Relaxed point defects in MnCo2Ga4 (R-3m)

Each is one defect in a periodic cell, named by the atoms that it adds and removes. Nearby atoms may have rearranged, and its site needn't be the most stable one. Unless it was free, the lattice is the bulk crystal's, which may come from another functional.

One Mn vacancy (Co28Ga56Mn13, net moment 3.4 μB), relaxed in r2SCAN:
97
Lattice="8.1445 7.0533 0 2.0361 -10.58 0 0 -2.3511 -12.9777" pbc="T T T"
Mn 4.031 -9.442 -12.974
Mn 6.162 -5.895 -12.974
Mn 2.024 -5.823 -12.973
Ga 2.026 -10.76 -11.989
Ga 8.307 -6.971 -11.989
Ga 1.884 -3.428 -11.988
Ga 4.073 -7.053 -11.922
Ga 6.044 -3.517 -11.908
Ga 8.168 -0.061 -11.909
Ga 4.112 0.051 -11.908
Co 2.062 -8.312 -11.534
Co 6.169 -8.164 -11.535
Co 3.986 -4.682 -11.535
Co 8.053 -4.663 -11.471
Co 6.108 -1.175 -11.511
Co 2.116 -1.116 -11.471
Co 8.156 2.252 -11.471
Ga 8.144 4.702 -10.478
Ga 4.075 -9.398 -10.384
Ga 2.039 -5.884 -10.384
Ga 6.102 -5.879 -10.384
Ga 4.057 -2.352 -10.383
Ga 8.153 -2.362 -10.383
Ga 6.114 1.189 -10.382
Ga 2.036 -8.238 -9.096
Ga 6.114 -8.225 -9.095
Ga 4.065 -4.699 -9.097
Ga 8.164 -4.716 -9.079
Ga 2.014 -1.183 -9.079
Ga 6.109 -1.176 -9.088
Ga 8.147 2.374 -9.078
Co 4.077 -9.403 -7.954
Co 2.036 -5.883 -7.955
Co 6.104 -5.874 -7.956
Co 4.071 -2.354 -7.952
Co 8.146 -2.351 -7.95
Co 8.145 4.703 -7.963
Co 6.107 1.177 -7.95
Ga 2.039 -10.58 -7.561
Ga 4.074 -7.053 -7.571
Ga 2.034 -3.53 -7.567
Ga 6.108 -3.525 -7.569
Ga 4.074 -0.002 -7.567
Ga 8.144 0.001 -7.568
Ga 6.106 3.529 -7.566
Mn 2.039 -8.228 -6.493
Mn 4.071 -4.703 -6.493
Mn 8.143 -4.701 -6.489
Mn 2.038 -1.177 -6.489
Mn 6.109 -1.174 -6.485
Mn 8.142 2.35 -6.484
Mn 4.072 2.351 -6.489
Ga 4.074 -9.407 -5.412
Ga 2.037 -5.879 -5.41
Ga 6.107 -5.875 -5.411
Ga 4.072 -2.353 -5.409
Ga 8.147 -2.348 -5.411
Ga 6.107 1.175 -5.407
Ga 8.142 4.702 -5.417
Co 2.036 -10.581 -5.015
Co 4.073 -7.055 -5.028
Co 2.034 -3.526 -5.027
Co 6.11 -3.524 -5.026
Co 4.077 -0.004 -5.022
Co 8.144 0.005 -5.022
Co 6.104 3.525 -5.024
Ga 2.033 -8.252 -3.9
Ga 4.072 -4.702 -3.89
Ga 8.166 -4.695 -3.899
Ga 2.017 -1.162 -3.899
Ga 6.116 -1.179 -3.881
Ga 4.066 2.347 -3.883
Ga 8.145 2.36 -3.882
Ga 4.066 -7.067 -2.595
Ga 2.027 -3.515 -2.594
Ga 6.123 -3.526 -2.594
Ga 4.078 0.001 -2.594
Ga 8.141 0.006 -2.594
Ga 6.106 3.52 -2.594
Ga 2.036 -10.58 -2.5
Co 2.025 -8.13 -1.507
Co 8.065 -4.762 -1.507
Co 4.073 -4.703 -1.467
Co 2.128 -1.215 -1.506
Co 6.195 -1.196 -1.442
Co 4.011 2.286 -1.443
Co 8.119 2.435 -1.443
Ga 6.068 -5.929 -1.069
Ga 2.012 -5.817 -1.069
Ga 4.137 -2.361 -1.07
Ga 6.108 1.175 -1.056
Ga 8.297 -2.45 -0.989
Ga 1.874 1.093 -0.989
Ga 8.154 4.882 -0.989
Mn 8.156 -0.055 -0.004
Mn 4.019 0.017 -0.004
Mn 6.15 3.564 -0.004
